Relaxed structures from a DFT study of these cases:
- an O vacancy near the interface of amorphous SiO2 on amorphous InGaZnO4
- an O vacancy with added N near the interface of amorphous SiO2 on amorphous InGaZnO4

They can include metastable forms and reference structures, such as a clean host or a free molecule. Learned potentials proposed many of the starting structures, and made any amorphous part.

A periodic cell (Ga20In20NO149Si35Zn20, charge +2, net moment 1 μB), relaxed in r2SCAN:
245
Lattice="11 0 0 0 11 0 0 0 26.3236" pbc="T T T"
O 6.885 4.543 0.006
Si 9.322 10.093 0.124
O 4.73 10.274 0.137
O 7.629 9.966 0.185
O 6.723 1.893 0.419
O 9.754 0.555 0.533
O 1.557 7.466 0.524
Zn 8.834 2.162 0.623
O 4.649 3.752 0.59
Zn 0.452 5.784 0.583
Ga 6.287 0.155 0.734
O 2.164 2.495 0.746
O 2.067 10.398 0.828
In 5.41 5.801 0.919
O 9.542 6.018 1.006
O 6.616 7.497 1.182
O 10.007 9.034 1.182
In 8.615 7.578 1.881
Ga 0.939 8.741 1.871
Zn 3.031 3.869 1.965
In 1.905 0.999 2.203
O 9.073 3.227 2.217
O 1.086 4.731 2.199
O 6.086 10.8 2.511
O 4.332 5.414 2.691
Zn 4.646 9.379 2.658
O 2.757 8.455 2.825
Ga 10.722 3.615 2.878
O 0.014 7.489 3.087
O 6.038 2.854 3.189
O 0.754 10.243 3.164
O 3.531 10.931 3.329
O 0.493 2.03 3.373
O 3.178 2.542 3.452
Zn 7.886 2.492 3.502
Zn 3.708 6.998 3.74
O 8.185 8.549 3.683
Ga 5.583 4.526 3.789
O 7.045 5.642 3.94
Zn 0.856 5.914 3.862
Zn 7.439 10.293 3.856
In 5.052 1.214 3.997
Ga 2.285 9.817 4.135
O 8.584 0.831 4.266
O 5.168 8.245 4.27
O 10.401 4.534 4.523
In 10.677 0.599 4.662
In 9.998 8.177 4.77
O 2.448 6.152 4.947
Zn 6.864 7.416 4.882
Ga 2.579 2.213 5.169
O 6.218 10.908 5.291
O 1.768 0.568 5.424
In 8.437 4.945 5.381
O 4.8 4.585 5.459
O 7.332 3.151 5.605
O 2.66 9.015 5.716
O 10.538 9.85 5.782
O 4.282 1.882 5.927
O 8.634 6.966 5.876
Zn 5.073 9.322 5.962
O 0.215 7.031 6.119
O 10.137 1.854 6.341
O 1.902 3.557 6.298
Zn 10.903 3.666 6.324
Ga 3.194 4.979 6.289
In 7.922 1.215 6.365
Ga 1.934 7.501 6.47
Ga 5.673 3.507 6.734
O 6.245 7.945 6.948
In 2.043 10.488 7.248
O 9.476 4.771 7.309
O 3.055 6.402 7.443
Ga 10.009 6.643 7.497
O 6.168 1.833 7.631
Zn 10.029 9.835 7.638
O 4.288 10.146 7.56
O 8.156 10.533 7.576
Ga 4.541 0.969 7.66
O 6.61 4.909 7.681
O 4.038 3.91 7.907
Ga 7.527 8.828 7.92
O 2.78 1.249 8.25
O 1.599 8.652 8.213
Zn 10.383 1.678 8.342
Zn 5.654 6.594 8.332
O 9.235 8.136 8.32
Ga 2.429 3.038 8.44
O 0.323 0.005 8.474
O 8.53 2.217 8.478
Ga 7.991 4.026 8.599
O 0.589 3.244 8.754
O 0.375 6.174 8.771
Ga 6.876 1.426 9.416
In 2.3 6.952 9.385
O 4.374 7.62 9.484
Ga 10.789 4.682 9.628
O 6.856 9.035 9.643
O 5.085 0.685 9.7
In 4.777 9.598 9.736
Zn 4.891 4.112 9.83
O 6.673 3.264 9.936
O 8.957 4.901 9.941
Zn 0.936 9.608 9.931
O 3.176 3.047 10.243
O 6.253 6.036 10.436
O 3.465 5.578 10.583
O 2.838 10.11 10.72
O 10.354 10.294 10.826
O 7.72 0.653 10.895
In 3.162 1.12 10.919
In 8.405 9.542 10.908
O 1.369 8.009 11.075
Ga 7.914 5.835 11.207
O 0.546 4.966 11.3
Ga 4.771 6.739 11.304
O 9.803 2.494 11.381
Zn 2.384 4.266 11.514
O 8.926 7.302 11.692
Ga 10.612 0.875 11.793
In 7.777 2.676 11.793
O 1.299 1.593 11.941
O 4.751 8.514 12.027
O 5.74 2.509 12.331
In 0.144 6.889 12.333
Zn 10.643 3.788 12.571
O 7.634 4.648 12.598
In 2.68 8.947 12.704
O 7.598 9.43 12.867
O 3.627 1.088 13.019
O 4.574 5.729 13.074
O 9.905 0.03 13.348
O 2.456 4.175 13.446
O 2.188 6.874 13.371
Si 5.119 1.537 13.502
Ga 5.699 9.237 13.512
O 5.961 0.137 13.62
Zn 7.923 0.215 13.638
O 10.329 5.433 13.626
Zn 8.469 7.857 13.618
O 10.379 8.375 13.665
O 1.332 10.152 13.739
In 5.948 4.229 13.843
Si 3.114 5.631 13.888
In 1.937 2.029 13.967
O 8.221 2.093 13.977
O 10.864 2.63 14.096
Si 10.8 9.875 14.128
O 6.522 7.772 14.384
O 4.043 9.261 14.499
O 5.096 2.547 14.741
Si 9.479 2.512 14.946
Si 9.828 5.402 15.161
N 8.61 6.651 15.263
O 9.138 3.995 15.517
O 6.446 5.297 15.5
O 3.443 5.657 15.473
Si 6.908 6.801 15.641
O 10.291 9.996 15.67
O 2.136 2.108 15.94
Si 4.013 9.744 16.075
O 9.72 1.514 16.18
O 0.027 5.737 16.157
O 5.365 10.609 16.263
O 2.713 10.603 16.459
O 7.87 10.755 16.509
Si 9.475 10.988 16.659
O 4.441 3.783 17.043
Si 3.569 5.121 17.011
O 6.543 7.461 17.041
Si 2.457 1.083 17.121
O 4.13 8.51 17.101
Si 6.481 0.198 17.261
O 6.303 1.802 17.384
O 2.071 4.912 17.599
Si 0.572 5.514 17.665
Si 4.97 2.563 17.944
Si 5.153 7.556 17.908
O 3.774 1.472 17.997
O 4.387 6.148 17.968
O 1.232 1.028 18.164
O 9.947 10.756 18.171
O 0.591 6.998 18.305
O 10.572 4.548 18.495
O 6.396 10.561 18.745
Si 10.92 0.736 19.035
O 10.041 2.072 19.294
O 5.668 8.114 19.338
O 5.361 3.128 19.414
O 2.601 8.101 19.659
Si 10.326 3.58 19.776
Si 1.149 7.386 19.762
Si 5.817 9.637 19.934
O 0.336 0.046 20.421
O 3.117 4.029 20.41
O 4.299 9.992 20.387
O 0.148 8.411 20.51
O 1.312 6.024 20.606
O 0.653 3.504 20.682
Si 4.697 3.878 20.669
O 9.112 4.134 20.72
O 5.25 5.392 20.876
Si 3.311 8.834 20.929
Si 1.771 4.565 21.1
Si 0.593 9.747 21.332
O 6.7 9.778 21.271
O 4.052 7.678 21.806
O 2.146 9.571 21.769
O 4.95 3.035 22.024
Si 5.015 6.415 22.106
Si 8.819 3.97 22.303
O 6.485 6.961 22.458
O 7.527 3.045 22.551
O 1.941 4.674 22.697
O 10.769 9.893 22.689
Si 6.705 10.374 22.801
O 6.034 0.845 22.865
O 8.9 8.055 22.89
Si 6.089 2.441 22.998
O 10.153 3.41 23.024
O 8.549 5.411 23.075
O 8.277 10.613 23.151
Si 7.859 6.89 23.258
O 4.384 5.554 23.359
Si 9.413 9.51 23.428
Si 2.932 5.033 23.905
O 6.018 9.387 23.862
O 5.761 2.886 24.529
Si 10.573 3.412 24.592
O 2.353 6.317 24.731
O 0.74 2.326 24.841
O 2.976 3.675 24.81
O 7.579 6.935 24.87
O 9.73 9.483 25.008
O 2.834 9.066 25.09
O 2.993 0.897 25.165
O 10.904 4.906 25.191
O 9.138 3.146 25.349
Si 2.25 2.349 25.445
In 8.711 5.255 25.627
In 6.169 8.451 25.641
Si 2.752 7.549 25.705
Si 3.14 10.446 25.922
Si 5.947 3.209 26.098
O 4.307 7.261 26.183

A periodic cell (Ga20In20NO149Si35Zn20, charge +1, net moment 2 μB), relaxed in r2SCAN:
245
Lattice="11 0 0 0 11 0 0 0 26.3236" pbc="T T T"
O 6.883 4.55 0.005
Si 9.326 10.093 0.12
O 4.746 10.291 0.103
O 7.632 9.972 0.184
O 6.726 1.898 0.417
O 9.766 0.56 0.487
O 1.557 7.477 0.525
Zn 8.845 2.162 0.619
O 4.648 3.755 0.587
Zn 0.454 5.79 0.593
Ga 6.291 0.161 0.738
O 2.165 2.506 0.745
O 2.09 10.419 0.827
In 5.411 5.806 0.929
O 9.548 6.032 1.004
O 6.632 7.492 1.175
O 10.01 9.042 1.184
In 8.629 7.583 1.898
Ga 0.937 8.738 1.891
Zn 3.024 3.88 1.978
In 1.911 1.007 2.209
O 9.073 3.241 2.203
O 1.085 4.74 2.204
O 6.082 10.795 2.508
O 4.331 5.414 2.693
Zn 4.646 9.381 2.69
O 2.746 8.461 2.831
Ga 10.717 3.62 2.878
O 10.996 7.489 3.091
O 6.035 2.852 3.185
O 0.754 10.25 3.16
O 3.533 10.936 3.336
O 0.488 2.033 3.364
O 3.175 2.545 3.453
Zn 7.889 2.49 3.484
Zn 3.699 7.001 3.749
O 8.181 8.546 3.691
Ga 5.585 4.523 3.794
O 7.047 5.64 3.935
Zn 0.84 5.919 3.889
Zn 7.436 10.294 3.864
In 5.059 1.213 4.012
Ga 2.278 9.832 4.147
O 8.584 0.834 4.249
O 5.163 8.236 4.272
O 10.396 4.537 4.521
In 10.669 0.612 4.667
In 9.99 8.183 4.785
O 2.446 6.149 4.945
Zn 6.86 7.411 4.887
Ga 2.581 2.216 5.173
O 6.207 10.905 5.297
O 1.77 0.571 5.419
In 8.434 4.942 5.386
O 4.801 4.589 5.461
O 7.322 3.157 5.605
O 2.666 9.018 5.716
O 10.544 9.855 5.784
O 4.282 1.888 5.931
O 8.633 6.96 5.882
Zn 5.069 9.324 5.971
O 0.219 7.022 6.113
O 10.128 1.866 6.33
O 1.902 3.561 6.295
Zn 10.902 3.663 6.331
Ga 3.191 4.987 6.287
In 7.929 1.221 6.357
Ga 1.927 7.521 6.501
Ga 5.671 3.512 6.741
O 6.245 7.947 6.951
O 9.476 4.769 7.312
In 2.04 10.494 7.255
O 3.054 6.399 7.447
Ga 10.009 6.642 7.496
O 6.17 1.836 7.632
O 4.281 10.147 7.574
O 8.161 10.534 7.561
Ga 4.548 0.967 7.664
O 6.614 4.912 7.686
Zn 10.039 9.846 7.653
O 4.041 3.915 7.908
Ga 7.532 8.832 7.916
O 1.604 8.635 8.194
O 2.791 1.259 8.253
Zn 10.394 1.671 8.336
Zn 5.662 6.6 8.342
O 9.236 8.136 8.316
Ga 2.433 3.045 8.441
O 0.346 0.005 8.468
O 8.531 2.212 8.488
Ga 7.994 4.022 8.603
O 0.594 3.251 8.746
O 0.373 6.176 8.773
Ga 6.884 1.431 9.419
In 2.301 6.956 9.393
O 4.375 7.621 9.488
Ga 10.792 4.682 9.63
O 6.859 9.043 9.638
O 5.096 0.687 9.705
In 4.781 9.599 9.742
Zn 4.891 4.117 9.833
O 6.67 3.27 9.939
O 8.96 4.901 9.943
Zn 0.944 9.622 9.939
O 3.178 3.051 10.244
O 6.26 6.051 10.442
O 3.473 5.576 10.584
O 2.846 10.112 10.721
O 10.332 10.293 10.813
O 7.722 0.658 10.909
In 3.158 1.122 10.909
In 8.408 9.517 10.919
O 1.382 8.01 11.082
Ga 7.921 5.84 11.211
O 0.558 4.964 11.296
Ga 4.771 6.74 11.312
O 9.799 2.502 11.377
Zn 2.395 4.264 11.525
O 8.944 7.3 11.683
Ga 10.594 0.871 11.768
In 7.777 2.689 11.798
O 1.286 1.586 11.921
O 4.745 8.51 12.036
O 5.74 2.514 12.336
In 0.158 6.884 12.335
Zn 10.66 3.783 12.572
O 7.631 4.657 12.602
In 2.673 8.956 12.713
O 7.588 9.409 12.864
O 3.626 1.099 13.006
O 4.568 5.718 13.075
O 9.906 0.041 13.341
O 2.191 6.872 13.382
Si 5.118 1.535 13.502
O 2.449 4.165 13.455
Ga 5.701 9.226 13.524
O 5.951 0.133 13.618
Zn 7.917 0.208 13.6
O 10.337 5.428 13.623
Zn 8.501 7.852 13.618
O 10.427 8.396 13.642
O 1.349 10.212 13.749
In 5.949 4.23 13.854
Si 3.109 5.621 13.891
In 1.913 1.973 13.958
O 8.216 2.088 13.971
O 10.863 2.622 14.1
Si 10.813 9.895 14.114
O 6.47 7.791 14.441
O 4.021 9.28 14.496
O 5.102 2.539 14.746
Si 9.472 2.511 14.938
Si 9.813 5.409 15.153
N 8.608 6.66 15.242
O 9.131 3.995 15.506
O 6.427 5.295 15.506
O 3.433 5.651 15.479
Si 6.912 6.795 15.644
O 10.295 10.004 15.659
O 2.14 2.063 15.931
Si 4.014 9.729 16.076
O 9.704 1.518 16.182
O 0.02 5.726 16.153
O 5.355 10.614 16.266
O 2.71 10.563 16.508
O 7.868 10.745 16.518
Si 9.473 10.988 16.648
O 4.43 3.773 17.048
Si 3.567 5.116 17.012
Si 2.459 1.061 17.127
O 6.583 7.409 17.083
O 4.169 8.484 17.082
Si 6.478 0.193 17.258
O 6.304 1.798 17.389
O 2.067 4.909 17.605
Si 0.566 5.507 17.655
Si 4.967 2.554 17.942
Si 5.178 7.532 17.907
O 3.776 1.461 18.002
O 4.384 6.136 17.979
O 1.239 1.03 18.181
O 9.952 10.753 18.16
O 0.581 6.992 18.3
O 10.57 4.544 18.495
O 6.391 10.556 18.744
Si 10.918 0.73 19.031
O 10.04 2.067 19.297
O 5.662 8.106 19.346
O 5.359 3.12 19.415
O 2.594 8.106 19.645
Si 10.324 3.575 19.773
Si 1.146 7.382 19.751
Si 5.814 9.631 19.931
O 0.318 0.036 20.423
O 3.115 4.015 20.421
O 4.297 9.99 20.385
O 0.144 8.401 20.507
O 1.322 6.023 20.597
O 0.649 3.506 20.684
Si 4.697 3.869 20.669
O 9.108 4.126 20.716
O 5.245 5.385 20.871
Si 3.307 8.832 20.918
Si 1.77 4.564 21.101
Si 0.587 9.738 21.329
O 6.697 9.779 21.268
O 4.042 7.672 21.794
O 2.142 9.568 21.759
O 4.957 3.029 22.025
Si 5.01 6.412 22.098
Si 8.819 3.967 22.301
O 6.479 6.96 22.446
O 7.534 3.034 22.551
O 1.935 4.687 22.698
O 10.772 9.875 22.693
Si 6.71 10.369 22.799
O 6.037 0.839 22.874
O 8.893 8.049 22.876
Si 6.094 2.437 23.003
O 10.158 3.419 23.021
O 8.54 5.41 23.059
O 8.284 10.609 23.141
Si 7.851 6.886 23.251
O 4.38 5.555 23.352
Si 9.411 9.498 23.427
Si 2.927 5.046 23.906
O 6.032 9.373 23.855
O 5.765 2.889 24.53
Si 10.572 3.427 24.593
O 2.358 6.336 24.726
O 0.74 2.339 24.839
O 2.973 3.688 24.809
O 7.574 6.931 24.86
O 9.718 9.457 25.005
O 2.837 9.078 25.089
O 2.995 0.913 25.153
O 10.909 4.918 25.19
O 9.135 3.161 25.342
Si 2.249 2.361 25.447
In 8.711 5.263 25.639
In 6.175 8.458 25.65
Si 2.754 7.563 25.71
Si 3.15 10.463 25.916
Si 5.948 3.214 26.101
O 4.308 7.27 26.189

A periodic cell (Ga20In20NO149Si35Zn20, charge +1, net moment 2 μB), relaxed in r2SCAN:
245
Lattice="11 0 0 0 11 0 0 0 26.3236" pbc="T T T"
Si 9.306 10.088 0.115
O 4.716 10.296 0.114
O 7.611 9.979 0.152
O 6.709 1.907 0.405
O 9.745 0.555 0.485
O 1.53 7.48 0.512
Zn 8.824 2.159 0.624
O 4.621 3.759 0.59
Zn 0.442 5.786 0.581
Ga 6.278 0.17 0.717
O 2.13 2.503 0.73
O 2.055 10.416 0.81
In 5.39 5.819 0.929
O 9.537 6.021 1.006
O 6.614 7.506 1.178
O 9.982 9.036 1.181
In 8.616 7.566 1.915
Ga 0.914 8.733 1.881
Zn 3.014 3.878 1.96
In 1.903 1.004 2.193
O 9.073 3.229 2.206
O 1.088 4.741 2.188
O 6.091 10.81 2.488
Zn 4.647 9.381 2.629
O 4.316 5.419 2.691
O 2.723 8.453 2.811
Ga 10.722 3.617 2.863
O 10.986 7.484 3.089
O 6.049 2.871 3.167
O 0.745 10.245 3.156
O 3.535 10.928 3.296
O 0.498 2.036 3.368
O 3.185 2.537 3.426
Zn 7.897 2.499 3.512
Zn 3.696 7.009 3.729
O 8.193 8.558 3.705
Ga 5.591 4.539 3.774
Zn 7.438 10.301 3.838
O 7.054 5.662 3.913
Zn 0.852 5.919 3.872
In 5.051 1.228 3.965
Ga 2.288 9.824 4.122
O 5.16 8.253 4.214
O 8.6 0.823 4.259
O 10.406 4.543 4.501
In 10.689 0.588 4.652
In 10.013 8.187 4.798
Zn 6.861 7.427 4.858
O 2.453 6.159 4.955
Ga 2.581 2.22 5.148
O 6.207 10.923 5.258
O 1.793 0.562 5.397
O 4.817 4.595 5.448
In 8.444 4.955 5.359
O 7.351 3.146 5.589
O 2.69 9.019 5.699
O 10.609 9.847 5.811
O 4.29 1.901 5.908
O 8.657 6.966 5.892
Zn 5.066 9.35 5.905
O 0.257 7.031 6.134
O 1.898 3.571 6.246
O 10.172 1.838 6.331
Zn 10.913 3.658 6.29
Ga 3.197 4.958 6.271
In 7.935 1.193 6.351
Ga 1.985 7.505 6.476
Ga 5.68 3.487 6.711
O 6.221 7.937 6.852
In 2.037 10.484 7.228
O 9.492 4.751 7.281
O 3.22 6.433 7.414
Ga 10.038 6.619 7.495
O 4.297 10.137 7.541
O 8.136 10.47 7.525
Ga 4.543 0.961 7.632
O 6.176 1.809 7.604
O 6.583 4.897 7.675
Zn 10.011 9.824 7.65
O 4.034 3.92 7.904
Ga 7.522 8.745 7.882
Zn 5.372 6.568 8.029
O 2.791 1.242 8.232
O 1.667 8.628 8.213
Zn 10.418 1.672 8.33
O 9.246 8.103 8.328
O 8.551 2.177 8.425
Ga 2.478 3.025 8.502
Ga 8.007 4.002 8.549
O 0.33 10.979 8.485
O 0.443 6.13 8.743
O 0.635 3.213 8.765
Ga 6.902 1.376 9.372
In 2.336 6.929 9.399
O 4.426 7.586 9.491
Ga 10.839 4.654 9.625
O 6.853 8.973 9.599
O 5.107 0.67 9.685
In 4.795 9.584 9.689
O 6.738 3.214 9.898
Zn 4.988 4.157 9.854
O 9.002 4.861 9.883
Zn 0.996 9.585 9.932
O 3.259 3.043 10.277
O 3.469 5.596 10.645
O 6.244 5.869 10.6
O 2.891 10.105 10.745
O 7.74 0.572 10.847
O 10.387 10.231 10.801
In 8.418 9.458 10.857
In 3.265 1.113 10.971
O 1.417 7.996 11.091
Ga 7.983 5.773 11.164
O 9.869 2.424 11.326
O 0.581 4.925 11.307
Ga 4.805 6.759 11.299
Zn 2.425 4.24 11.549
O 9.026 7.237 11.596
In 7.842 2.575 11.724
Ga 10.671 0.813 11.759
O 1.358 1.524 11.947
O 4.76 8.48 12.099
O 5.787 2.507 12.277
In 0.223 6.834 12.345
Zn 10.611 3.755 12.549
O 7.832 4.547 12.556
In 2.686 8.946 12.731
O 7.537 9.272 12.804
O 3.695 1.175 13.085
O 4.646 5.746 13.153
O 9.923 10.938 13.289
O 2.234 6.85 13.404
Zn 7.958 0.101 13.524
Si 5.208 1.597 13.526
O 2.521 4.159 13.488
Zn 8.554 7.768 13.477
Ga 5.69 9.297 13.546
O 6.007 0.172 13.618
In 6.065 4.254 13.658
O 10.372 5.399 13.651
O 10.436 8.295 13.694
O 1.338 10.145 13.804
O 8.262 1.996 13.9
Si 3.167 5.615 13.924
In 1.93 1.983 13.968
O 10.878 2.598 14.091
Si 10.803 9.815 14.13
O 3.98 9.371 14.498
O 5.303 2.659 14.733
Si 9.473 2.445 14.894
O 6.963 5.671 15.039
O 6.423 8.373 14.984
Si 9.72 5.346 15.116
N 8.344 6.49 15.06
O 9.077 3.922 15.467
O 3.495 5.688 15.517
O 10.2 9.946 15.648
Si 6.898 7.137 15.793
O 2.229 2.046 15.928
Si 4.017 9.771 16.085
O 9.705 1.476 16.155
O 10.774 5.826 16.212
O 5.287 10.751 16.283
O 2.701 10.537 16.619
O 7.83 10.753 16.6
Si 9.44 10.964 16.655
Si 3.463 5.12 17.044
O 4.273 8.494 17.044
O 4.435 3.846 17.1
Si 2.471 1.069 17.159
Si 6.435 0.243 17.291
O 6.481 7.032 17.307
O 6.302 1.851 17.445
O 1.921 4.852 17.473
Si 0.457 5.529 17.645
Si 4.958 2.602 17.986
Si 5.053 7.484 18.016
O 3.765 1.514 18.051
O 4.112 6.183 18.097
O 1.221 1.101 18.176
O 9.974 10.746 18.151
O 0.6 7.003 18.297
O 10.485 4.577 18.517
O 6.308 10.566 18.76
Si 10.91 0.752 19.021
O 10.006 2.072 19.29
O 5.574 8.126 19.404
O 5.357 3.167 19.453
O 2.575 8.149 19.674
Si 10.269 3.582 19.781
Si 1.136 7.401 19.757
Si 5.75 9.662 19.967
O 0.326 0.054 20.405
O 3.071 4.011 20.398
O 0.117 8.415 20.498
O 4.247 10.031 20.452
O 1.312 6.041 20.598
O 0.601 3.531 20.681
Si 4.651 3.897 20.692
O 9.048 4.114 20.72
O 5.173 5.422 20.888
Si 3.263 8.861 20.973
Si 1.737 4.573 21.096
Si 0.543 9.756 21.326
O 6.665 9.799 21.281
O 3.996 7.698 21.844
O 2.083 9.575 21.805
O 4.899 3.055 22.046
Si 4.968 6.437 22.131
Si 8.771 3.967 22.308
O 6.446 6.973 22.455
O 7.481 3.043 22.561
O 1.92 4.688 22.689
O 10.693 9.919 22.66
Si 6.654 10.382 22.818
O 5.98 0.852 22.872
O 8.853 8.063 22.871
Si 6.041 2.449 23.013
O 10.113 3.414 23.017
O 8.508 5.418 23.05
O 8.221 10.617 23.186
Si 7.823 6.892 23.253
O 4.356 5.564 23.378
Si 9.363 9.511 23.431
Si 2.897 5.048 23.912
O 5.961 9.383 23.86
O 5.717 2.896 24.537
Si 10.541 3.423 24.587
O 2.321 6.34 24.719
O 0.711 2.334 24.819
O 2.94 3.688 24.806
O 7.555 6.937 24.863
O 9.712 9.456 24.999
O 2.969 0.911 25.139
O 2.817 9.08 25.076
O 10.884 4.915 25.176
O 9.108 3.159 25.343
Si 2.218 2.356 25.436
In 8.69 5.263 25.646
Si 2.728 7.566 25.701
In 6.152 8.461 25.65
Si 3.123 10.463 25.907
Si 5.92 3.221 26.105
O 4.282 7.271 26.178
O 6.854 4.56 26.32

A periodic cell (Ga20In20NO149Si35Zn20, charge -1), relaxed in r2SCAN:
245
Lattice="11 0 0 0 11 0 0 0 26.3236" pbc="T T T"
O 4.763 10.306 0.042
Si 9.313 10.076 0.098
O 7.62 9.965 0.164
O 9.75 0.553 0.421
O 6.722 1.893 0.405
O 1.545 7.483 0.521
Zn 8.843 2.155 0.633
O 4.641 3.751 0.571
Zn 0.442 5.787 0.605
Ga 6.287 0.156 0.737
O 2.171 2.512 0.736
O 2.12 10.445 0.816
In 5.402 5.8 0.933
O 9.534 6.039 0.986
O 6.631 7.479 1.155
O 9.996 9.04 1.172
In 8.624 7.578 1.909
Ga 0.933 8.713 1.922
Zn 3 3.885 1.998
In 1.922 1.007 2.213
O 9.045 3.243 2.202
O 1.064 4.735 2.2
O 6.079 10.77 2.497
O 4.32 5.399 2.687
Zn 4.653 9.364 2.742
O 2.738 8.452 2.838
Ga 10.697 3.611 2.88
O 10.97 7.47 3.087
O 0.758 10.239 3.142
O 6.013 2.834 3.164
O 0.441 1.999 3.305
O 3.539 10.925 3.336
O 3.144 2.532 3.452
Zn 7.874 2.493 3.512
O 8.172 8.546 3.682
Ga 5.581 4.505 3.794
Zn 3.683 6.988 3.767
O 7.042 5.623 3.915
Zn 0.807 5.906 3.937
Zn 7.432 10.29 3.885
In 5.063 1.197 4.029
O 8.575 0.827 4.248
Ga 2.269 9.842 4.164
O 5.161 8.202 4.287
O 10.383 4.521 4.515
In 10.664 0.613 4.674
In 9.972 8.176 4.798
O 2.442 6.118 4.934
Zn 6.856 7.393 4.908
Ga 2.598 2.206 5.196
O 6.183 10.871 5.291
O 1.778 0.557 5.397
In 8.421 4.932 5.401
O 4.8 4.577 5.456
O 7.313 3.142 5.571
O 2.677 8.999 5.71
O 8.613 6.951 5.85
O 10.586 9.838 5.764
O 4.296 1.88 5.93
Zn 5.067 9.298 6.007
O 0.214 6.99 6.092
O 10.13 1.873 6.31
O 1.902 3.561 6.276
Ga 3.194 4.986 6.296
In 7.955 1.243 6.386
Zn 10.908 3.662 6.368
Ga 1.906 7.529 6.534
Ga 5.663 3.509 6.761
O 6.26 7.94 6.973
O 9.478 4.769 7.292
In 2.062 10.484 7.267
O 3.038 6.394 7.445
Ga 10.039 6.614 7.519
O 8.206 10.504 7.483
O 6.181 1.833 7.634
O 4.275 10.138 7.591
Ga 4.566 0.952 7.704
O 6.639 4.911 7.661
Zn 10.08 9.825 7.657
O 4.04 3.917 7.896
Ga 7.551 8.84 7.928
O 2.799 1.273 8.216
O 1.584 8.614 8.171
Zn 10.4 1.659 8.342
O 9.253 8.118 8.276
O 0.374 0.01 8.429
Ga 2.432 3.047 8.447
Zn 5.721 6.613 8.42
O 8.533 2.216 8.477
Ga 7.991 4.028 8.633
O 0.587 3.257 8.714
O 0.402 6.14 8.764
In 2.322 6.956 9.414
Ga 6.889 1.442 9.462
O 4.377 7.634 9.489
O 6.889 9.093 9.64
O 5.094 0.693 9.697
Ga 10.801 4.665 9.669
In 4.806 9.593 9.831
O 6.663 3.293 9.925
Zn 4.884 4.107 9.876
O 8.967 4.957 9.918
Zn 0.946 9.642 9.972
O 3.167 3.051 10.23
O 6.309 6.129 10.447
O 3.529 5.555 10.573
O 2.851 10.13 10.734
O 10.301 10.343 10.741
O 7.733 0.682 10.928
In 3.145 1.138 10.931
In 8.41 9.52 11
O 1.415 8.017 11.074
Ga 7.965 5.889 11.249
O 0.61 4.972 11.287
O 9.789 2.602 11.356
Ga 4.795 6.728 11.369
Zn 2.436 4.26 11.559
O 9.011 7.352 11.644
Ga 10.528 0.934 11.681
In 7.763 2.707 11.84
O 1.249 1.592 11.863
O 4.753 8.528 12.031
O 5.716 2.547 12.318
In 0.184 6.891 12.335
Zn 10.709 3.819 12.623
O 7.612 4.679 12.588
In 2.663 8.986 12.741
O 7.601 9.369 12.933
O 3.611 1.153 12.999
O 4.569 5.709 13.075
O 9.893 0.094 13.265
O 2.218 6.904 13.372
Si 5.119 1.563 13.492
O 2.431 4.184 13.462
O 5.917 0.133 13.56
Zn 7.885 0.204 13.616
O 10.336 5.472 13.601
O 10.579 8.505 13.554
Ga 5.712 9.203 13.573
Zn 8.629 7.897 13.698
O 1.379 10.408 13.765
Si 3.106 5.627 13.891
In 1.817 1.774 13.955
O 8.2 2.09 13.968
In 5.998 4.254 13.963
O 10.85 2.611 14.123
Si 10.835 10.003 14.059
O 3.946 9.341 14.479
O 6.25 7.815 14.59
O 5.157 2.513 14.77
Si 9.438 2.57 14.936
Si 9.697 5.529 15.116
N 8.598 6.773 15.225
O 9.059 4.055 15.429
O 3.376 5.667 15.486
O 6.276 5.333 15.607
Si 6.958 6.784 15.628
O 10.295 10.108 15.599
O 2.14 1.972 15.917
O 10.995 5.643 16.102
Si 3.997 9.7 16.073
O 9.64 1.591 16.209
O 5.311 10.634 16.245
O 7.842 10.764 16.477
Si 9.442 0.039 16.607
O 2.687 10.485 16.597
Si 3.55 5.122 17.002
Si 2.448 1.01 17.141
O 4.361 3.745 17.053
O 6.656 7.353 17.142
O 4.22 8.447 17.051
Si 6.451 0.188 17.224
O 6.283 1.789 17.396
O 2.05 4.918 17.617
Si 0.532 5.483 17.589
Si 4.934 2.538 17.925
Si 5.232 7.482 17.87
O 3.759 1.429 18.02
O 4.373 6.119 17.988
O 9.921 10.767 18.12
O 1.226 1.026 18.207
O 0.531 6.967 18.265
O 10.556 4.528 18.484
O 6.38 10.53 18.71
Si 10.884 0.72 19.013
O 10.014 2.056 19.311
O 5.63 8.08 19.346
O 5.335 3.099 19.406
O 2.555 8.107 19.593
Si 1.117 7.361 19.697
Si 10.307 3.572 19.755
Si 5.793 9.607 19.889
O 0.252 0.006 20.409
O 3.095 3.986 20.441
O 4.278 9.984 20.354
O 0.116 8.37 20.48
O 1.324 6.024 20.575
O 0.622 3.508 20.688
Si 4.681 3.849 20.654
O 9.092 4.121 20.711
O 5.227 5.366 20.855
Si 3.282 8.82 20.859
Si 1.748 4.564 21.088
O 6.67 9.778 21.238
Si 0.558 9.706 21.296
O 2.119 9.556 21.712
O 4.008 7.66 21.752
O 4.957 3.017 22.017
Si 4.982 6.409 22.061
Si 8.807 3.954 22.291
O 6.453 6.95 22.418
O 7.534 3.004 22.547
O 1.901 4.704 22.69
O 10.765 9.828 22.679
Si 6.698 10.35 22.769
O 6.029 0.822 22.878
O 8.87 8.022 22.852
Si 6.088 2.421 22.995
O 10.144 3.418 23.024
O 8.506 5.391 23.051
O 8.277 10.585 23.106
Si 7.818 6.87 23.231
O 4.354 5.562 23.327
Si 9.395 9.468 23.404
O 6.035 9.345 23.827
Si 2.903 5.061 23.89
O 5.761 2.884 24.52
Si 10.564 3.433 24.594
O 2.345 6.353 24.715
O 0.737 2.349 24.836
O 2.96 3.704 24.793
O 7.544 6.921 24.84
O 9.691 9.422 24.985
O 2.994 0.929 25.126
O 2.831 9.087 25.082
O 10.9 4.927 25.182
Si 2.249 2.374 25.441
O 9.134 3.163 25.352
In 8.697 5.266 25.629
In 6.161 8.459 25.642
Si 2.743 7.573 25.708
Si 3.159 10.48 25.897
Si 5.943 3.209 26.093
O 4.295 7.27 26.186
O 6.874 4.548 26.316
